Relaxed structures from a DFT study of AlEt3 adsorbed on Si0.5Ge0.5(100), with OH on each dimer's Si and H on its Ge, on alternate sides of the row

They can include metastable forms and reference structures, such as a clean host or a free molecule. Learned potentials proposed many of the starting structures, and made any amorphous part.

A slab (AlC6Ge28H39O4Si28), relaxed in r2SCAN+rVV10 with the first 32 atoms held:
106
Lattice="11.0667 0 0 0 11.0667 0 0 0 32" pbc="T T F"
H 3.598 0.842 5.015
H 9.121 0.841 5.006
H 4.704 1.916 5.021
H 10.257 1.954 5.036
H 0.807 3.582 5.037
H 6.372 3.599 5.017
H 1.93 4.685 5.029
H 7.483 4.721 5.046
H 9.133 6.326 5.044
H 3.584 6.371 5
H 4.724 7.489 5.036
H 10.237 7.505 5.044
H 0.831 9.102 5.049
H 6.342 9.119 5.042
H 1.928 10.234 5.017
H 7.467 10.225 5.018
Ge 2.767 0 5.959
Ge 8.3 0 5.959
Si 0 2.767 5.959
Ge 5.533 2.767 5.959
Ge 2.767 5.533 5.959
Si 8.3 5.533 5.959
Si 0 8.3 5.959
Si 5.533 8.3 5.959
Si 1.383 1.383 7.343
Ge 6.917 1.383 7.343
Si 4.15 4.15 7.343
Ge 9.683 4.15 7.343
Si 1.383 6.917 7.343
Si 6.917 6.917 7.343
Ge 4.15 9.683 7.343
Ge 9.683 9.683 7.343
Si 2.724 2.809 8.675
Si 0.049 5.517 8.702
Ge 5.538 5.528 8.723
Ge 2.754 8.273 8.74
Si 8.256 8.307 8.688
Si 5.547 11.052 8.715
Ge 0.001 0.041 8.762
Ge 8.332 2.737 8.786
Ge 4.116 1.389 9.992
Ge 9.667 6.909 9.986
Si 1.366 4.132 10.13
Si 6.936 4.156 10.068
Si 1.399 9.694 10.057
Si 9.713 1.395 10.225
Ge 4.163 6.913 10.216
Ge 6.906 9.675 10.166
Ge 5.535 2.772 11.387
Si 8.297 5.535 11.354
Ge 11.054 8.326 11.377
Si 2.775 11.045 11.357
Ge 8.336 -0.001 11.639
Si 0.032 2.767 11.564
Ge 2.722 5.499 11.614
Si 5.532 8.31 11.625
Si 1.44 1.278 12.792
Si 6.995 6.853 12.813
Si 4.087 9.761 12.845
Ge 9.66 4.247 12.858
Ge 1.294 6.989 12.943
Si 9.764 9.611 12.92
Ge 6.826 1.426 12.959
Ge 4.192 4.072 12.964
Si 4.99 0.43 14.141
Ge 3.239 2.143 14.123
Ge 7.802 3.322 14.149
Si 6.078 5.071 14.051
Ge 8.793 7.775 14.122
Ge 2.26 8.889 14.131
Si 0.485 10.606 14.081
Si 10.538 6.058 14.17
H 8.341 8.141 15.546
H 2.774 2.445 15.556
H 8.194 3.022 15.601
O 5.671 5.634 15.63
H 2.663 8.546 15.575
O 11.06 11.064 15.595
H 2.5 4.8 15.735
O 10.847 5.686 15.739
O 5.311 10.973 15.675
H 6.063 6.483 15.889
H 0.705 5.546 15.998
H 0.595 0.54 16.111
H 5.589 2.722 16.096
H 5.459 0.607 16.324
C 2.753 5.121 16.756
H 2.519 6.193 16.826
C 5.339 2.978 17.14
Al 4.693 4.868 17.147
H 4.515 2.305 17.414
H 6.679 7.459 17.387
H 4.976 7.943 17.371
H 2.151 3.251 17.713
H 7.371 3.414 17.825
C 1.955 4.324 17.805
H 0.869 4.452 17.754
H 6.966 1.71 17.958
C 6.554 2.722 18.044
C 5.761 7.497 17.992
C 5.374 6.112 18.535
H 2.251 4.608 18.82
H 5.981 8.225 18.779
H 6.292 2.874 19.093
H 6.223 5.694 19.087
H 4.583 6.242 19.285

A slab (AlC6Ge28H39O4Si28), relaxed in r2SCAN+rVV10 with the first 32 atoms held:
106
Lattice="11.0667 0 0 0 11.0667 0 0 0 32" pbc="T T F"
H 3.598 0.842 5.015
H 9.121 0.841 5.006
H 4.704 1.916 5.021
H 10.257 1.954 5.036
H 0.807 3.582 5.037
H 6.372 3.599 5.017
H 1.93 4.685 5.029
H 7.483 4.721 5.046
H 9.133 6.326 5.044
H 3.584 6.371 5
H 4.724 7.489 5.036
H 10.237 7.505 5.044
H 0.831 9.102 5.049
H 6.342 9.119 5.042
H 1.928 10.234 5.017
H 7.467 10.225 5.018
Ge 2.767 0 5.959
Ge 8.3 0 5.959
Si 0 2.767 5.959
Ge 5.533 2.767 5.959
Ge 2.767 5.533 5.959
Si 8.3 5.533 5.959
Si 0 8.3 5.959
Si 5.533 8.3 5.959
Si 1.383 1.383 7.343
Ge 6.917 1.383 7.343
Si 4.15 4.15 7.343
Ge 9.683 4.15 7.343
Si 1.383 6.917 7.343
Si 6.917 6.917 7.343
Ge 4.15 9.683 7.343
Ge 9.683 9.683 7.343
Si 2.724 2.809 8.675
Si 0.051 5.516 8.7
Ge 5.538 5.529 8.722
Ge 2.753 8.274 8.741
Si 8.257 8.307 8.688
Si 5.546 11.054 8.716
Ge 0 0.04 8.762
Ge 8.331 2.735 8.786
Ge 4.117 1.393 9.993
Ge 9.671 6.909 9.982
Si 1.367 4.131 10.131
Si 6.935 4.156 10.065
Si 1.397 9.693 10.06
Si 9.711 1.391 10.225
Ge 4.165 6.915 10.216
Ge 6.906 9.676 10.165
Si 8.303 5.533 11.345
Ge 5.535 2.779 11.391
Ge 11.051 8.324 11.382
Si 2.773 11.049 11.355
Si 0.031 2.763 11.56
Ge 2.723 5.502 11.614
Si 5.536 8.313 11.624
Ge 8.333 11.062 11.644
Si 1.437 1.279 12.791
Si 7.006 6.852 12.8
Si 4.085 9.765 12.841
Ge 9.656 4.239 12.85
Ge 1.294 6.986 12.945
Si 9.76 9.605 12.929
Ge 6.822 1.428 12.96
Ge 4.191 4.08 12.971
Si 6.09 5.075 14.04
Si 4.983 0.435 14.14
Ge 3.225 2.156 14.127
Ge 8.802 7.756 14.131
Ge 2.262 8.889 14.127
Si 0.486 10.602 14.083
Ge 7.801 3.32 14.153
Si 10.549 6.031 14.173
H 2.741 2.492 15.548
H 8.184 3.034 15.611
O 5.727 5.673 15.619
H 8.332 8.11 15.554
H 2.668 8.552 15.568
O 11.064 11.052 15.599
O 10.863 5.605 15.728
O 5.324 10.956 15.662
H 2.769 5.724 15.758
H 6.274 6.423 15.894
H 0.719 5.48 15.998
H 0.629 0.457 16.149
H 5.184 2.63 16.126
H 5.541 0.571 16.309
C 2.849 5.421 16.816
H 2.224 4.524 16.931
C 5.266 3.028 17.15
Al 4.763 4.955 17.174
H 6.326 2.931 17.417
H 1.332 6.885 17.533
H 7.725 5.893 17.671
C 2.353 6.547 17.741
H 2.998 7.426 17.676
H 3.346 2.238 17.842
C 4.404 2.202 18.118
H 4.677 1.142 18.183
H 5.541 7.141 18.27
C 5.694 6.078 18.512
C 7.199 5.79 18.628
H 2.374 6.226 18.786
H 7.383 4.766 18.962
H 4.476 2.595 19.136
H 7.709 6.455 19.331
H 5.229 5.964 19.499

A slab (AlC6Ge28H39O4Si28), relaxed in r2SCAN+rVV10 with the first 32 atoms held:
106
Lattice="11.0667 0 0 0 11.0667 0 0 0 32" pbc="T T F"
H 3.598 0.842 5.015
H 9.121 0.841 5.006
H 4.704 1.916 5.021
H 10.257 1.954 5.036
H 0.807 3.582 5.037
H 6.372 3.599 5.017
H 1.93 4.685 5.029
H 7.483 4.721 5.046
H 9.133 6.326 5.044
H 3.584 6.371 5
H 4.724 7.489 5.036
H 10.237 7.505 5.044
H 0.831 9.102 5.049
H 6.342 9.119 5.042
H 1.928 10.234 5.017
H 7.467 10.225 5.018
Ge 2.767 0 5.959
Ge 8.3 0 5.959
Si 0 2.767 5.959
Ge 5.533 2.767 5.959
Ge 2.767 5.533 5.959
Si 8.3 5.533 5.959
Si 0 8.3 5.959
Si 5.533 8.3 5.959
Si 1.383 1.383 7.343
Ge 6.917 1.383 7.343
Si 4.15 4.15 7.343
Ge 9.683 4.15 7.343
Si 1.383 6.917 7.343
Si 6.917 6.917 7.343
Ge 4.15 9.683 7.343
Ge 9.683 9.683 7.343
Si 2.723 2.811 8.674
Si 0.047 5.521 8.704
Ge 5.537 5.528 8.722
Ge 2.753 8.273 8.742
Si 8.258 8.306 8.689
Si 5.551 11.05 8.712
Ge 0.001 0.04 8.762
Ge 8.332 2.736 8.786
Ge 4.126 1.394 9.98
Ge 9.663 6.909 9.995
Si 1.367 4.138 10.13
Si 6.935 4.154 10.065
Si 1.397 9.694 10.061
Si 9.716 1.394 10.225
Ge 4.161 6.912 10.217
Ge 6.906 9.671 10.166
Si 2.79 11.048 11.34
Ge 5.533 2.776 11.386
Si 8.285 5.534 11.356
Ge 11.053 8.329 11.391
Ge 8.333 0.003 11.638
Si 0.032 2.773 11.561
Ge 2.724 5.495 11.622
Si 5.535 8.303 11.623
Si 1.476 1.303 12.772
Si 6.973 6.831 12.817
Si 4.099 9.772 12.83
Ge 9.637 4.229 12.857
Si 9.746 9.613 12.936
Ge 6.832 1.436 12.954
Ge 4.208 4.077 12.967
Ge 1.283 6.977 12.954
Si 0.535 10.597 13.997
Si 5.016 0.427 14.149
Ge 3.264 2.15 14.15
Si 6.045 5.088 14.126
Ge 8.771 7.761 14.108
Ge 2.285 8.876 14.119
Ge 7.774 3.334 14.164
Si 10.516 6.027 14.161
H 8.294 8.118 15.524
O 0.172 0.147 15.569
H 2.781 2.477 15.577
H 8.192 3 15.603
O 5.557 5.538 15.641
H 2.66 8.59 15.579
O 10.835 5.489 15.688
O 5.348 11.023 15.689
H 8.293 0.227 15.766
H 0.731 0.893 15.831
H 6.273 10.984 15.975
H 10.751 8.206 16.145
H 6.186 6.015 16.19
H 11.039 6.172 16.338
C 8.379 10.967 16.817
H 7.776 10.052 16.909
C 10.819 8.609 17.168
Al 10.304 10.534 17.156
H 0.81 8.522 17.446
H 2.191 0.485 17.552
H 6.823 1.304 17.566
H 8.474 1.886 17.727
C 7.852 0.989 17.769
H 8.899 7.799 17.833
C 9.951 7.784 18.131
H 11.059 1.692 18.182
H 10.24 6.73 18.219
C 0.178 0.639 18.443
C 1.692 0.391 18.526
H 7.878 0.641 18.804
H 1.911 10.447 18.877
H 9.996 8.193 19.144
H 2.205 1.085 19.198
H 10.81 0.536 19.445

A slab (AlC6Ge28H39O4Si28), relaxed in r2SCAN+rVV10 with the first 32 atoms held:
106
Lattice="11.0667 0 0 0 11.0667 0 0 0 32" pbc="T T F"
H 3.598 0.842 5.015
H 9.121 0.841 5.006
H 4.704 1.916 5.021
H 10.257 1.954 5.036
H 0.807 3.582 5.037
H 6.372 3.599 5.017
H 1.93 4.685 5.029
H 7.483 4.721 5.046
H 9.133 6.326 5.044
H 3.584 6.371 5
H 4.724 7.489 5.036
H 10.237 7.505 5.044
H 0.831 9.102 5.049
H 6.342 9.119 5.042
H 1.928 10.234 5.017
H 7.467 10.225 5.018
Ge 2.767 0 5.959
Ge 8.3 0 5.959
Si 0 2.767 5.959
Ge 5.533 2.767 5.959
Ge 2.767 5.533 5.959
Si 8.3 5.533 5.959
Si 0 8.3 5.959
Si 5.533 8.3 5.959
Si 1.383 1.383 7.343
Ge 6.917 1.383 7.343
Si 4.15 4.15 7.343
Ge 9.683 4.15 7.343
Si 1.383 6.917 7.343
Si 6.917 6.917 7.343
Ge 4.15 9.683 7.343
Ge 9.683 9.683 7.343
Si 2.725 2.805 8.674
Si 0.051 5.515 8.703
Ge 5.535 5.535 8.721
Ge 2.756 8.276 8.742
Si 8.254 8.306 8.687
Si 5.544 11.049 8.717
Ge 0.005 0.039 8.763
Ge 8.331 2.74 8.784
Ge 4.112 1.385 9.995
Ge 9.661 6.904 9.982
Si 1.375 4.133 10.13
Si 6.933 4.163 10.059
Si 1.408 9.698 10.065
Si 9.716 1.395 10.217
Ge 4.168 6.923 10.223
Ge 6.896 9.663 10.168
Ge 5.528 2.786 11.369
Si 8.28 5.546 11.355
Ge 11.054 8.319 11.364
Si 2.779 11.048 11.381
Si 0.039 2.766 11.557
Ge 2.742 5.493 11.615
Ge 8.329 11.063 11.615
Si 5.532 8.306 11.656
Si 1.449 1.3 12.812
Ge 9.652 4.238 12.831
Si 6.98 6.829 12.85
Ge 6.824 1.433 12.914
Ge 1.288 6.971 12.928
Si 9.762 9.616 12.892
Si 4.102 9.782 12.886
Ge 4.233 4.089 12.971
Ge 3.249 2.178 14.135
Ge 7.807 3.303 14.123
Si 6.098 5.059 14.149
Si 10.516 6.05 14.141
Ge 8.797 7.782 14.097
Ge 2.221 8.898 14.097
Si 0.463 10.631 14.07
Si 5.025 0.481 14.167
H 8.388 8.134 15.534
O 0.078 0.101 15.593
H 2.774 2.517 15.56
H 8.244 2.951 15.556
H 2.531 8.535 15.574
O 5.483 0.168 15.702
O 10.785 5.689 15.738
H 0.219 4.89 15.927
C 5.746 5.491 15.972
H 4.93 6.223 15.973
H 5.369 10.31 16.04
H 10.483 10.662 16.073
H 4.162 8.643 16.234
H 6.656 5.99 16.343
H 4.483 3.795 16.466
O 5.07 8.787 16.528
H 6.189 3.518 16.783
C 5.398 4.269 16.823
H 7.857 9.934 16.823
H 3.168 5.953 17.532
H 8.229 7.598 17.826
H 5.244 4.535 17.87
Al 5.705 7.909 17.875
C 8.002 9.753 17.891
H 2.572 7.542 17.98
H 9.058 9.933 18.124
C 7.566 8.335 18.296
C 3.063 6.647 18.371
H 7.426 10.522 18.411
C 4.417 6.977 19.011
H 2.369 6.187 19.079
H 7.716 8.194 19.373
H 4.863 6.08 19.454
H 4.256 7.646 19.87

A slab (Ge28H24O4Si28), relaxed in r2SCAN+rVV10 with the first 32 atoms held:
84
Lattice="11.0667 0 0 0 11.0667 0 0 0 28" pbc="T T F"
H 3.598 0.842 5.015
H 9.121 0.841 5.006
H 4.704 1.916 5.021
H 10.257 1.954 5.036
H 0.807 3.582 5.037
H 6.372 3.599 5.017
H 1.93 4.685 5.029
H 7.483 4.721 5.046
H 9.133 6.326 5.044
H 3.584 6.371 5
H 4.724 7.489 5.036
H 10.237 7.505 5.044
H 0.831 9.102 5.049
H 6.342 9.119 5.042
H 1.928 10.234 5.017
H 7.467 10.225 5.018
Ge 2.767 0 5.959
Ge 8.3 0 5.959
Si 0 2.767 5.959
Ge 5.533 2.767 5.959
Ge 2.767 5.533 5.959
Si 8.3 5.533 5.959
Si 0 8.3 5.959
Si 5.533 8.3 5.959
Si 1.383 1.383 7.343
Ge 6.917 1.383 7.343
Si 4.15 4.15 7.343
Ge 9.683 4.15 7.343
Si 1.383 6.917 7.343
Si 6.917 6.917 7.343
Ge 4.15 9.683 7.343
Ge 9.683 9.683 7.343
Si 2.723 2.809 8.674
Si 0.048 5.516 8.703
Ge 5.538 5.529 8.722
Ge 2.755 8.276 8.742
Si 8.257 8.306 8.688
Si 5.545 11.052 8.714
Ge -0.001 0.042 8.761
Ge 8.334 2.739 8.787
Ge 4.116 1.391 9.989
Ge 9.663 6.903 9.989
Si 1.366 4.131 10.131
Si 6.937 4.158 10.066
Si 1.398 9.697 10.059
Si 9.716 1.396 10.226
Ge 4.166 6.915 10.217
Ge 6.903 9.671 10.163
Ge 5.537 2.774 11.38
Si 8.284 5.541 11.362
Ge 11.058 8.319 11.374
Si 2.766 11.059 11.358
Si 0.034 2.768 11.571
Ge 2.73 5.492 11.611
Si 5.537 8.307 11.629
Ge 8.335 11.062 11.63
Si 1.454 1.3 12.817
Si 6.981 6.841 12.836
Si 4.086 9.772 12.828
Ge 6.839 1.435 12.947
Ge 9.642 4.234 12.856
Ge 1.296 6.975 12.942
Si 9.774 9.617 12.908
Ge 4.217 4.081 12.956
Si 5.01 0.444 14.117
Ge 3.26 2.171 14.144
Si 6.048 5.085 14.123
Ge 8.792 7.786 14.109
Ge 2.259 8.89 14.112
Si 0.497 10.618 14.075
Ge 7.778 3.333 14.16
Si 10.517 6.056 14.152
H 8.373 8.146 15.548
O 0.138 0.115 15.596
H 2.827 2.515 15.58
H 8.185 2.996 15.605
O 5.563 5.528 15.646
H 2.666 8.565 15.564
O 5.493 11.064 15.641
O 10.783 5.707 15.751
H 0.328 4.992 15.949
H 10.652 10.62 16.145
H 6.221 5.958 16.2
H 4.852 10.578 16.167
